Relaxed point defects in SrLaAlO4 (C2/m)

Each is one defect in a periodic cell, named by the atoms that it adds and removes. Nearby atoms may have rearranged, and its site needn't be the most stable one. Unless it was free, the lattice is the bulk crystal's, which may come from another functional.

One O vacancy (Al12La12O47Sr12, charge +2), relaxed in r2SCAN:
83
Lattice="4.3737 -5.6519 7.212 4.3737 5.6519 7.212 -8.741 -5.6519 7.2106" pbc="T T T"
O -1.066 -1.864 3.57
O 0.929 -0.011 4.109
La -3.306 -1.879 4.918
O -1.584 -3.766 5.386
O -1.611 -0.013 5.402
Sr 0.092 -1.888 5.95
O -4.031 -3.767 6.524
O 2.511 1.886 6.513
O 2.613 -2.076 6.602
O -2.182 -5.645 7.211
Al -2.182 -3.767 7.211
O -2.182 -1.889 7.212
Al -2.183 -0.007 7.211
O 4.374 0.031 7.212
Al 4.374 1.884 7.212
O -6.977 -5.459 7.823
O -0.333 -3.767 7.897
O -0.307 -0.007 7.89
Sr -4.454 -5.644 8.472
Sr 2.027 -3.767 8.542
Sr -4.455 -1.89 8.474
Sr 2.081 0.012 8.51
Sr 2.081 3.757 8.511
O 3.824 -5.556 8.979
O -2.78 -3.767 9.037
O 3.824 -1.978 8.978
O 3.797 1.885 9.014
La -1.057 -5.653 9.505
La -1.058 -1.88 9.506
La 5.502 0.021 9.535
La 5.502 3.747 9.536
La 5.532 -3.767 9.604
O -5.295 -7.522 10.312
O 1.299 -5.653 10.307
O 1.299 -1.882 10.307
O 1.305 1.884 10.306
O -5.284 -3.767 10.357
Al -3.258 -7.547 10.819
Al 3.267 -5.638 10.817
Al -3.253 -3.766 10.835
O 3.293 -3.767 10.846
Al 3.268 -1.896 10.817
Al -3.259 0.014 10.819
O 3.307 -0.018 10.782
Al 3.262 1.885 10.799
O -3.299 -5.669 10.852
O -3.299 -1.864 10.853
O -1.29 -7.534 11.328
O -1.296 -3.766 11.33
O 5.303 -1.871 11.322
O -1.29 0.001 11.326
O 5.292 1.885 11.279
La -5.525 -9.419 12.029
La -5.494 -5.632 12.1
La 1.06 -3.768 12.142
La -5.493 -1.901 12.099
La 1.067 -0.004 12.13
O -3.79 -3.767 12.62
O 2.763 -1.87 12.614
O -3.815 -7.63 12.657
Sr -2.018 -9.42 13.094
Sr -2.072 -5.638 13.124
Sr -2.073 -1.893 13.123
Sr 4.452 -3.769 13.173
Sr 4.465 0.008 13.161
O 0.315 -5.659 13.747
O 0.316 -1.875 13.746
O 6.986 0.191 13.814
Al -4.366 -7.385 14.423
O 2.192 -3.767 14.424
O -4.366 -1.914 14.423
Al 2.192 -1.876 14.424
Al -4.365 -0.149 14.423
O -2.602 -7.726 15.033
O -2.503 -3.768 15.121
O 4.068 -1.874 15.101
Sr -0.07 -3.766 15.676
O 1.621 -5.663 16.234
O 1.621 -1.87 16.234
La 3.324 -3.766 16.704
O -0.92 -5.664 17.525
O 1.091 -3.766 18.001
O 0.558 -5.555 19.869

One O vacancy (Al12La12O47Sr12), relaxed in r2SCAN:
83
Lattice="4.3737 -5.6519 7.212 4.3737 5.6519 7.212 -8.741 -5.6519 7.2106" pbc="T T T"
O -1.091 -1.885 3.606
Al -1.09 -0.007 3.606
O 0.894 0.01 4.117
La -3.317 -1.88 4.915
O -1.611 -3.768 5.399
O -1.607 0.021 5.396
Sr 0.089 -1.88 5.939
O -4.049 -3.768 6.524
O 2.506 -1.88 6.532
O 2.506 1.885 6.53
Al -2.182 -3.768 7.207
O -2.178 -1.881 7.203
O 4.369 -0.003 7.219
Al 4.372 1.884 7.216
O 4.369 3.771 7.22
O -6.873 -5.663 7.888
O -0.316 -3.769 7.892
O -0.315 -0.003 7.89
Sr -4.455 -5.648 8.486
Sr 2.104 -3.769 8.49
Sr -4.454 -1.888 8.486
Sr 2.1 -0.002 8.485
Sr 2.101 3.771 8.486
O 3.799 -5.631 9.027
O -2.759 -3.768 9.014
O 3.797 -1.905 9.026
O 3.801 1.884 9.024
La -1.051 -5.649 9.505
La 5.503 -3.767 9.508
La -1.052 -1.888 9.505
La 5.508 -0.004 9.508
La 5.508 3.772 9.509
O -5.275 -7.535 10.313
O 1.296 -5.643 10.305
O -5.268 -3.768 10.329
O 1.295 -1.894 10.305
O 1.285 1.885 10.314
Al -3.275 -7.534 10.816
O -3.275 -5.652 10.816
Al -3.275 -3.768 10.816
O -3.275 -1.884 10.816
Al 3.28 -1.876 10.816
Al -3.275 -0.001 10.816
O 3.282 0.001 10.817
Al 3.282 1.884 10.817
O -1.275 -7.536 11.32
O -1.282 -3.767 11.304
O 5.268 -1.892 11.329
O -1.275 -0.001 11.32
O 5.279 1.884 11.321
La -5.501 -9.42 12.128
La -5.499 -5.648 12.128
La 1.061 -3.769 12.126
La -5.5 -1.887 12.128
La 1.056 -0.003 12.127
O -3.796 -7.532 12.61
O -3.791 -3.767 12.618
O 2.765 -1.905 12.608
O -3.796 -0.004 12.61
Sr -2.096 -9.42 13.149
Sr -2.095 -5.647 13.146
Sr 4.459 -3.767 13.144
Sr -2.096 -1.888 13.148
Sr 4.464 -0.002 13.148
O 0.323 -5.664 13.745
O 0.323 -1.872 13.745
O 6.88 -0.004 13.746
Al -4.365 -11.3 14.419
O -4.363 -9.42 14.412
Al -4.366 -7.539 14.419
Al 2.19 -5.648 14.426
O 2.187 -3.768 14.434
Al 2.189 -1.887 14.426
O 2.195 -0.003 14.415
O -2.499 -7.523 15.099
O -2.502 -3.768 15.109
O 4.058 -1.88 15.101
Sr -0.08 -3.768 15.695
O 1.62 -5.655 16.235
O 1.62 -1.88 16.234
La 3.325 -3.768 16.717
O -0.901 -5.653 17.524
O 1.099 -3.768 18.028

One O vacancy (Al12La12O47Sr12, charge +1, atomic moments summing to 0.4 μB), loosely relaxed in r2SCAN:
83
Lattice="4.3737 -5.6519 7.212 4.3737 5.6519 7.212 -8.741 -5.6519 7.2106" pbc="T T T"
O -1.076 -1.877 3.585
O 0.919 -0.01 4.104
La -3.312 -1.886 4.917
O -1.599 -3.77 5.392
O -1.611 -0.01 5.4
Sr 0.092 -1.889 5.942
O -4.044 -3.769 6.531
O 2.507 1.884 6.525
O 2.555 -1.964 6.567
O -2.181 -5.651 7.211
Al -2.182 -3.77 7.211
O -2.181 -1.889 7.211
Al -2.18 -0.005 7.212
O -6.917 -5.572 7.856
O -0.32 -3.77 7.891
O -0.308 -0.007 7.891
Sr -4.453 -5.65 8.483
Sr 2.076 -3.769 8.497
Sr -4.454 -1.889 8.484
Sr 2.095 0.001 8.495
Sr 2.093 3.761 8.497
O 3.815 -5.605 8.996
O -2.763 -3.77 9.031
O 3.814 -1.936 8.995
O 3.805 1.882 9.019
La -1.048 -5.654 9.504
La 5.515 -3.767 9.539
La -1.05 -1.886 9.505
La 5.51 0.007 9.527
La 5.511 3.756 9.526
O -5.281 -7.531 10.32
O 1.297 -5.653 10.309
O -5.28 -3.77 10.332
O 1.296 -1.887 10.309
O 1.299 1.881 10.309
Al -3.263 -7.545 10.819
O -3.284 -5.663 10.838
Al 3.274 -5.648 10.815
Al -3.256 -3.77 10.829
O 3.286 -3.771 10.827
O -3.284 -1.877 10.839
Al 3.276 -1.894 10.814
Al -3.263 0.005 10.82
O 3.296 -0.012 10.796
Al 3.269 1.881 10.806
O -1.285 -7.538 11.326
O -1.285 -3.77 11.327
O 5.291 -1.878 11.318
O -1.285 -0.002 11.325
O 5.294 1.883 11.302
La -5.502 -9.42 12.103
La -5.498 -5.637 12.109
La 1.059 -3.771 12.138
La -5.5 -1.901 12.106
La 1.061 -0.002 12.13
O -3.803 -7.587 12.638
O -3.792 -3.77 12.617
O 2.763 -1.879 12.611
Sr -2.066 -9.422 13.135
Sr -2.083 -5.65 13.141
Sr -2.082 -1.89 13.141
Sr 4.457 -3.771 13.154
Sr 4.464 0.002 13.152
O 0.321 -5.661 13.746
O 0.321 -1.88 13.745
O 6.927 0.076 13.781
Al -4.364 -7.451 14.422
O -4.365 -5.64 14.423
Al -4.365 -3.774 14.423
O 2.194 -3.77 14.424
O -4.366 -1.907 14.423
Al 2.193 -1.883 14.423
Al -4.365 -0.096 14.423
O -2.542 -7.619 15.067
O -2.497 -3.769 15.113
O 4.065 -1.882 15.101
Sr -0.069 -3.771 15.692
O 1.624 -5.662 16.235
O 1.623 -1.879 16.234
La 3.326 -3.769 16.712
O -0.908 -5.66 17.533
O 1.098 -3.77 18.02
O 0.57 -5.607 19.851
